Relaxed structures: Fm-3m ErAs(100) on P-3m1 ZrTe2(0001)

5 cells of ErAs(100) on 6 of ZrTe2(0001), with [011] along [11-20]; the film is strained by +2.1% and −1.7% in the plane and +0.2% along its normal. The learned potential PET-MAD placed the film on the substrate, for up to three pairs of terminations. DFT then relaxed up to 6 Å on each side of the interface, with the rest of the substrate held and the rest of the film rigid, and the same atoms of each slab alone.

The interface (25 As, 25 Er, 24 Te and 12 Zr atoms), relaxed in r2SCAN+rVV10:
86
Lattice="3.9885 0 0 0 20.7249 0 0 0 38.4" pbc="T T F"
Te 1.988 1.147 6.565
Te 3.982 4.601 6.565
Te 1.988 8.055 6.565
Te 3.982 11.509 6.565
Te 1.988 14.963 6.565
Te 3.982 18.417 6.565
Zr 1.981 3.439 8.333
Zr 3.975 6.893 8.333
Zr 1.981 10.347 8.333
Zr 3.975 13.801 8.333
Zr 1.981 17.256 8.333
Zr 3.975 20.71 8.333
Te 3.977 2.299 10.096
Te 1.982 5.753 10.096
Te 3.977 9.207 10.096
Te 1.982 12.662 10.096
Te 3.977 16.116 10.096
Te 1.982 19.57 10.096
Te 1.982 1.185 13.202
Te 3.97 18.391 13.169
Te 2.004 14.922 13.327
Te 3.979 4.624 13.397
Te 2.007 8.064 13.514
Te 0.006 11.506 13.48
Zr 3.982 20.684 14.918
Zr 1.963 17.306 14.972
Zr 1.974 3.375 15.086
Zr 0.02 6.866 15.235
Zr 0.027 13.902 15.163
Zr 1.993 10.406 15.253
Te 1.994 19.597 16.696
Te 3.952 2.182 16.838
Te 3.957 16.26 16.836
Te 2.028 5.644 16.979
Te 3.978 9.21 17.028
Te 2.027 12.772 16.978
As 1.15 3.106 20.125
As 1.13 7.24 20.148
As 1.114 11.349 20.149
As 1.158 15.484 20.117
As 1.124 19.656 20.093
Er 3.149 1.033 20.155
Er 3.107 5.176 20.173
Er 3.139 9.291 20.187
Er 3.108 13.409 20.165
Er 3.146 17.558 20.158
As 3.132 1.005 22.986
Er 1.136 3.083 22.983
As 3.129 5.153 23.006
Er 1.135 7.226 22.994
As 3.128 9.296 23.02
Er 1.132 11.365 22.994
As 3.128 13.438 23.002
Er 1.138 15.505 22.981
As 3.134 17.583 22.986
Er 1.138 19.657 22.976
Er 3.13 1.006 25.852
As 1.136 3.078 25.852
Er 3.13 5.151 25.852
As 1.136 7.223 25.852
Er 3.13 9.296 25.852
As 1.136 11.368 25.852
Er 3.13 13.441 25.852
As 1.136 15.513 25.852
Er 3.13 17.585 25.852
As 1.136 19.658 25.852
As 3.127 1.008 28.742
As 3.127 5.153 28.742
As 3.127 9.298 28.742
As 3.127 13.443 28.742
As 3.127 17.588 28.742
Er 1.134 3.08 28.774
Er 1.134 7.225 28.774
Er 1.134 11.37 28.774
Er 1.134 15.515 28.774
Er 1.134 19.66 28.774
Er 3.127 1.01 31.574
Er 3.127 5.154 31.574
Er 3.127 9.299 31.574
Er 3.127 13.444 31.574
Er 3.127 17.589 31.574
As 1.134 3.081 31.721
As 1.134 7.226 31.721
As 1.134 11.371 31.721
As 1.134 15.516 31.721
As 1.134 19.661 31.721

The strained slab of Fm-3m ErAs(100) alone (25 As and 25 Er atoms), relaxed in r2SCAN+rVV10:
50
Lattice="3.9885 0 0 0 20.7249 0 0 0 25.6" pbc="T T F"
As 1.134 3.078 7.013
As 1.134 7.223 7.013
As 1.134 11.368 7.013
As 1.134 15.513 7.013
As 1.134 19.658 7.013
Er 3.128 1.006 7.178
Er 3.128 5.151 7.178
Er 3.128 9.296 7.178
Er 3.128 13.441 7.178
Er 3.128 17.585 7.178
Er 1.134 3.078 9.922
Er 1.134 7.223 9.922
Er 1.134 11.368 9.922
Er 1.134 15.513 9.922
Er 1.134 19.658 9.922
As 3.128 1.005 9.955
As 3.128 5.15 9.955
As 3.128 9.295 9.955
As 3.128 13.44 9.955
As 3.128 17.585 9.955
Er 3.129 1.005 12.8
As 1.135 3.078 12.8
Er 3.129 5.15 12.8
As 1.135 7.223 12.8
Er 3.129 9.295 12.8
As 1.135 11.368 12.8
Er 3.129 13.44 12.8
As 1.135 15.513 12.8
Er 3.129 17.585 12.8
As 1.135 19.658 12.8
As 3.126 1.007 15.689
Er 1.133 3.079 15.721
As 3.126 5.152 15.689
Er 1.133 7.224 15.721
As 3.126 9.297 15.689
Er 1.133 11.369 15.721
As 3.126 13.442 15.689
Er 1.133 15.514 15.721
As 3.126 17.587 15.689
Er 1.133 19.659 15.721
Er 3.126 1.009 18.521
Er 3.126 5.154 18.521
Er 3.126 9.299 18.521
Er 3.126 13.444 18.521
Er 3.126 17.589 18.521
As 1.133 3.081 18.668
As 1.133 7.226 18.668
As 1.133 11.371 18.668
As 1.133 15.516 18.668
As 1.133 19.661 18.668
